Relaxed structures: Pnma GeSe(100) on Pnma CuSbS2(001)

4 cells of GeSe(100) on 3 of CuSbS2(001), with [010] along [010]; the film is strained by −0.4% and −0.9% in the plane and +0.5% along its normal. The learned potential PET-MAD placed the film on the substrate, for up to three pairs of terminations. DFT then relaxed up to 6 Å on each side of the interface, with the rest of the substrate held and the rest of the film rigid, and the same atoms of each slab alone.

The interface (24 Cu, 40 Ge, 48 S, 24 Sb and 40 Se atoms), relaxed in r2SCAN+rVV10:
176
Lattice="3.7688 0 0 0 18.1273 0 0 0 69.12" pbc="T T F"
S 0.941 2.344 7.408
S 0.941 8.387 7.408
S 0.941 14.429 7.408
Cu 0.945 4.447 8.073
Cu 0.945 10.49 8.073
Cu 0.945 16.532 8.073
S 2.829 5.472 8.499
S 2.829 11.514 8.499
S 2.829 17.557 8.499
Sb 2.827 1.808 9.05
Sb 2.827 7.851 9.05
Sb 2.827 13.893 9.05
Sb 0.94 4.441 11.032
Sb 0.94 10.484 11.032
Sb 0.94 16.526 11.032
S 0.942 0.787 11.493
S 0.942 6.83 11.493
S 0.942 12.872 11.493
Cu 2.827 1.506 12.558
S 2.827 3.78 12.644
Cu 2.827 7.549 12.558
S 2.827 9.822 12.644
Cu 2.827 13.591 12.558
S 2.827 15.864 12.644
S 2.827 0.758 14.711
S 2.827 6.801 14.711
S 2.827 12.843 14.711
Cu 2.827 4.527 14.797
Cu 2.827 10.57 14.797
Cu 2.827 16.612 14.797
S 0.942 3.773 15.881
S 0.942 9.816 15.881
S 0.942 15.858 15.881
Sb 0.942 1.37 16.365
Sb 0.942 7.412 16.365
Sb 0.942 13.455 16.365
Sb 2.827 4.672 18.198
Sb 2.827 10.715 18.198
Sb 2.827 16.757 18.198
S 2.827 2.269 18.682
S 2.827 8.311 18.682
S 2.827 14.354 18.682
Cu 0.942 1.515 19.766
Cu 0.942 7.557 19.766
Cu 0.942 13.6 19.766
S 0.942 5.284 19.852
S 0.942 11.327 19.852
S 0.942 17.369 19.852
S 0.942 2.263 21.919
S 0.942 8.305 21.919
S 0.942 14.348 21.919
Cu 0.942 4.536 22.005
Cu 0.942 10.579 22.005
Cu 0.942 16.621 22.005
S 2.827 5.29 23.088
S 2.827 11.333 23.088
S 2.827 17.375 23.088
Sb 2.827 1.651 23.573
Sb 2.827 7.694 23.573
Sb 2.827 13.736 23.573
Sb 0.942 4.391 25.406
Sb 0.942 10.434 25.406
Sb 0.942 16.476 25.406
S 0.942 0.752 25.89
S 0.942 6.795 25.89
S 0.942 12.837 25.89
Cu 2.827 1.506 26.973
Cu 2.827 7.549 26.973
Cu 2.827 13.591 26.973
S 2.827 3.78 27.06
S 2.827 9.822 27.06
S 2.827 15.864 27.06
S 2.827 0.758 29.126
S 2.827 6.801 29.126
S 2.827 12.843 29.126
Cu 2.827 4.527 29.212
Cu 2.827 10.57 29.212
Cu 2.827 16.612 29.212
S 0.942 9.812 30.237
S 0.942 3.811 30.297
S 0.942 15.865 30.279
Sb 0.942 1.447 30.756
Sb 0.942 7.441 30.78
Sb 0.942 13.476 30.773
Sb 2.828 10.806 32.537
Sb 2.828 16.753 32.645
Sb 2.828 4.839 32.742
S 2.828 8.434 33.159
S 2.828 14.378 33.282
Cu 0.944 1.449 33.493
S 2.828 2.576 33.657
S 0.943 11.297 34.157
S 0.943 17.445 34.224
S 0.943 5.586 34.288
Cu 0.943 7.871 34.343
Cu 0.943 13.544 34.264
Ge 0.943 8.911 36.578
Ge 0.943 13.878 36.679
Se 2.828 10.589 36.871
Ge 0.944 4.23 36.952
Se 2.828 5.966 37.099
Se 2.828 15.489 37.144
Ge 0.944 18.032 37.181
Se 2.828 1.62 37.258
Se 0.943 12.891 39.035
Se 0.944 8.362 39.065
Ge 2.828 11.179 39.354
Se 0.943 3.898 39.523
Ge 2.828 6.672 39.505
Ge 2.828 15.766 39.742
Se 0.943 17.482 39.665
Ge 2.828 2.202 39.758
Ge 0.946 1.101 42.416
Ge 0.946 5.632 42.416
Ge 0.946 10.164 42.416
Ge 0.946 14.696 42.416
Se 2.828 3.94 42.685
Se 2.828 8.471 42.685
Se 2.828 13.003 42.685
Se 2.828 17.535 42.685
Se 0.944 1.674 44.925
Se 0.944 6.206 44.925
Se 0.944 10.738 44.925
Se 0.944 15.269 44.925
Ge 2.827 3.37 45.194
Ge 2.827 7.902 45.194
Ge 2.827 12.434 45.194
Ge 2.827 16.965 45.194
Ge 0.94 4.439 47.894
Ge 0.94 8.97 47.894
Ge 0.94 13.502 47.894
Ge 0.94 18.034 47.894
Se 2.827 1.599 48.167
Se 2.827 6.131 48.167
Se 2.827 10.662 48.167
Se 2.827 15.194 48.167
Se 0.942 3.864 50.399
Se 0.942 8.396 50.399
Se 0.942 12.928 50.399
Se 0.942 17.459 50.399
Ge 2.828 2.169 50.671
Ge 2.828 6.7 50.671
Ge 2.828 11.232 50.671
Ge 2.828 15.764 50.671
Ge 0.946 1.101 53.372
Ge 0.946 5.632 53.372
Ge 0.946 10.164 53.372
Ge 0.946 14.696 53.372
Se 2.828 3.94 53.641
Se 2.828 8.471 53.641
Se 2.828 13.003 53.641
Se 2.828 17.535 53.641
Se 0.944 1.674 55.882
Se 0.944 6.206 55.882
Se 0.944 10.738 55.882
Se 0.944 15.269 55.882
Ge 2.827 3.37 56.15
Ge 2.827 7.902 56.15
Ge 2.827 12.434 56.15
Ge 2.827 16.965 56.15
Ge 0.914 4.429 58.979
Ge 0.914 8.96 58.979
Ge 0.914 13.492 58.979
Ge 0.914 18.024 58.979
Se 2.802 1.612 59.184
Se 2.802 6.144 59.184
Se 2.802 10.676 59.184
Se 2.802 15.208 59.184
Se 0.919 3.864 61.458
Se 0.919 8.396 61.458
Se 0.919 12.928 61.458
Se 0.919 17.46 61.458
Ge 2.802 2.151 61.664
Ge 2.802 6.683 61.664
Ge 2.802 11.214 61.664
Ge 2.802 15.746 61.664

The strained slab of Pnma GeSe(100) alone (40 Ge and 40 Se atoms), relaxed in r2SCAN+rVV10:
80
Lattice="3.7688 0 0 0 18.1273 0 0 0 38.4" pbc="T T F"
Ge 0.942 4.339 6.849
Ge 0.943 8.869 6.849
Ge 0.942 13.401 6.848
Ge 0.942 17.934 6.849
Se 2.826 1.524 7.042
Se 2.826 6.055 7.042
Se 2.827 10.586 7.042
Se 2.826 15.119 7.042
Se 0.943 3.797 9.323
Se 0.943 8.329 9.323
Se 0.943 12.861 9.323
Se 0.943 17.393 9.323
Ge 2.827 2.079 9.535
Ge 2.827 6.61 9.535
Ge 2.827 11.143 9.535
Ge 2.827 15.674 9.535
Ge 0.948 1.019 12.341
Ge 0.948 5.551 12.341
Ge 0.948 10.083 12.341
Ge 0.948 14.615 12.341
Se 2.83 3.858 12.61
Se 2.83 8.39 12.61
Se 2.83 12.922 12.61
Se 2.83 17.454 12.61
Se 0.946 1.593 14.851
Se 0.946 6.125 14.851
Se 0.946 10.656 14.851
Se 0.946 15.188 14.851
Ge 2.829 3.289 15.119
Ge 2.829 7.82 15.119
Ge 2.829 12.352 15.119
Ge 2.829 16.884 15.119
Ge 0.942 4.357 17.82
Ge 0.942 8.889 17.82
Ge 0.942 13.421 17.82
Ge 0.942 17.953 17.82
Se 2.829 1.518 18.092
Se 2.829 6.049 18.092
Se 2.829 10.581 18.092
Se 2.829 15.113 18.092
Se 0.944 3.783 20.325
Se 0.944 8.314 20.325
Se 0.944 12.846 20.325
Se 0.944 17.378 20.325
Ge 2.83 2.087 20.597
Ge 2.83 6.619 20.597
Ge 2.83 11.151 20.597
Ge 2.83 15.683 20.597
Ge 0.948 1.019 23.297
Ge 0.948 5.551 23.297
Ge 0.948 10.083 23.297
Ge 0.948 14.615 23.297
Se 2.83 3.858 23.566
Se 2.83 8.39 23.566
Se 2.83 12.922 23.566
Se 2.83 17.454 23.566
Se 0.946 1.593 25.807
Se 0.946 6.125 25.807
Se 0.946 10.656 25.807
Se 0.946 15.188 25.807
Ge 2.829 3.289 26.076
Ge 2.829 7.82 26.076
Ge 2.829 12.352 26.076
Ge 2.829 16.884 26.076
Ge 0.916 4.347 28.904
Ge 0.916 8.879 28.904
Ge 0.916 13.411 28.904
Ge 0.916 17.943 28.904
Se 2.804 1.531 29.11
Se 2.804 6.063 29.11
Se 2.804 10.595 29.11
Se 2.804 15.127 29.11
Se 0.92 3.783 31.383
Se 0.92 8.315 31.383
Se 0.92 12.847 31.383
Se 0.92 17.379 31.383
Ge 2.804 2.07 31.59
Ge 2.804 6.601 31.59
Ge 2.804 11.133 31.59
Ge 2.804 15.665 31.59

The interface (24 Cu, 40 Ge, 48 S, 24 Sb and 40 Se atoms), relaxed in r2SCAN+rVV10:
176
Lattice="3.7688 0 0 0 18.1273 0 0 0 69.12" pbc="T T F"
Sb 0.948 4.495 7.275
Sb 0.948 10.537 7.275
Sb 0.948 16.58 7.275
S 0.947 0.781 7.654
S 0.947 6.824 7.654
S 0.947 12.866 7.654
Cu 2.834 1.495 8.722
Cu 2.834 7.538 8.722
Cu 2.834 13.58 8.722
S 2.831 3.757 8.852
S 2.831 9.799 8.852
S 2.831 15.841 8.852
S 2.822 0.765 10.888
S 2.822 6.808 10.888
S 2.822 12.85 10.888
Cu 2.826 4.528 10.987
Cu 2.826 10.571 10.987
Cu 2.826 16.613 10.987
S 0.942 3.773 12.045
S 0.942 9.816 12.045
S 0.942 15.858 12.045
Sb 0.942 1.37 12.53
Sb 0.942 7.412 12.53
Sb 0.942 13.455 12.53
Sb 2.827 4.672 14.363
Sb 2.827 10.715 14.363
Sb 2.827 16.757 14.363
S 2.827 2.269 14.847
S 2.827 8.311 14.847
S 2.827 14.354 14.847
Cu 0.942 1.515 15.93
Cu 0.942 7.557 15.93
Cu 0.942 13.6 15.93
S 0.942 5.284 16.017
S 0.942 11.327 16.017
S 0.942 17.369 16.017
S 0.942 2.263 18.083
S 0.942 8.305 18.083
S 0.942 14.348 18.083
Cu 0.942 4.536 18.17
Cu 0.942 10.579 18.17
Cu 0.942 16.621 18.17
S 2.827 5.29 19.253
S 2.827 11.333 19.253
S 2.827 17.375 19.253
Sb 2.827 1.651 19.737
Sb 2.827 7.694 19.737
Sb 2.827 13.736 19.737
Sb 0.942 4.391 21.57
Sb 0.942 10.434 21.57
Sb 0.942 16.476 21.57
S 0.942 0.752 22.055
S 0.942 6.795 22.055
S 0.942 12.837 22.055
Cu 2.827 1.506 23.138
Cu 2.827 7.549 23.138
Cu 2.827 13.591 23.138
S 2.827 3.78 23.224
S 2.827 9.822 23.224
S 2.827 15.864 23.224
S 2.827 0.758 25.291
S 2.827 6.801 25.291
S 2.827 12.843 25.291
Cu 2.827 4.527 25.377
Cu 2.827 10.57 25.377
Cu 2.827 16.612 25.377
S 0.942 3.773 26.461
S 0.942 9.816 26.461
S 0.942 15.858 26.461
Sb 0.942 1.37 26.945
Sb 0.942 7.412 26.945
Sb 0.942 13.455 26.945
Sb 2.827 4.672 28.778
Sb 2.827 10.715 28.778
Sb 2.827 16.757 28.778
S 2.827 2.269 29.262
S 2.827 8.311 29.262
S 2.827 14.354 29.262
Cu 0.942 7.546 30.345
Cu 0.942 13.595 30.346
Cu 0.943 1.515 30.355
S 0.942 5.274 30.437
S 0.942 11.322 30.431
S 0.942 17.365 30.428
S 0.94 2.344 32.457
S 0.938 8.358 32.455
S 0.935 14.373 32.477
Cu 0.94 4.605 32.635
Cu 0.939 10.611 32.604
Cu 0.939 16.63 32.588
S 2.823 17.317 33.644
S 2.824 5.298 33.713
S 2.824 11.295 33.681
Sb 2.824 1.531 33.997
Sb 2.821 7.664 34.057
Sb 2.819 13.652 34.054
Ge 2.802 11.046 36.984
Ge 2.8 15.583 37.025
Ge 2.799 6.354 37.073
Se 0.918 9.293 37.093
Se 0.913 0.281 37.239
Ge 2.797 2.031 37.218
Se 0.916 13.833 37.221
Se 0.915 4.652 37.258
Se 2.799 7.041 39.515
Se 2.8 11.519 39.537
Se 2.799 16.089 39.52
Ge 0.915 8.772 39.615
Se 2.798 2.493 39.712
Ge 0.916 13.227 39.743
Ge 0.915 17.805 39.736
Ge 0.914 4.226 39.812
Ge 2.796 0.75 42.552
Ge 2.796 5.281 42.552
Ge 2.796 9.813 42.552
Ge 2.796 14.345 42.552
Se 0.909 2.442 42.821
Se 0.909 6.974 42.821
Se 0.909 11.506 42.821
Se 0.909 16.038 42.821
Se 2.793 0.176 45.061
Se 2.793 4.708 45.061
Se 2.793 9.24 45.061
Se 2.793 13.772 45.061
Ge 0.908 3.012 45.33
Ge 0.908 7.544 45.33
Ge 0.908 12.076 45.33
Ge 0.908 16.608 45.33
Ge 2.789 1.943 48.03
Ge 2.789 6.475 48.03
Ge 2.789 11.007 48.03
Ge 2.789 15.539 48.03
Se 0.907 0.251 48.303
Se 0.907 4.783 48.303
Se 0.907 9.315 48.303
Se 0.907 13.847 48.303
Se 2.792 2.518 50.535
Se 2.792 7.05 50.535
Se 2.792 11.582 50.535
Se 2.792 16.114 50.535
Ge 0.909 4.213 50.807
Ge 0.909 8.745 50.807
Ge 0.909 13.277 50.807
Ge 0.909 17.809 50.807
Ge 2.796 0.75 53.508
Ge 2.796 5.281 53.508
Ge 2.796 9.813 53.508
Ge 2.796 14.345 53.508
Se 0.909 2.442 53.777
Se 0.909 6.974 53.777
Se 0.909 11.506 53.777
Se 0.909 16.038 53.777
Se 2.793 0.176 56.018
Se 2.793 4.708 56.018
Se 2.793 9.24 56.018
Se 2.793 13.772 56.018
Ge 0.908 3.012 56.286
Ge 0.908 7.544 56.286
Ge 0.908 12.076 56.286
Ge 0.908 16.608 56.286
Ge 2.763 1.953 59.115
Ge 2.763 6.485 59.115
Ge 2.763 11.017 59.115
Ge 2.763 15.549 59.115
Se 0.883 0.238 59.32
Se 0.883 4.769 59.32
Se 0.883 9.301 59.32
Se 0.883 13.833 59.32
Se 2.768 2.517 61.594
Se 2.768 7.049 61.594
Se 2.768 11.581 61.594
Se 2.768 16.113 61.594
Ge 0.883 4.231 61.8
Ge 0.883 8.763 61.8
Ge 0.883 13.295 61.8
Ge 0.883 17.827 61.8
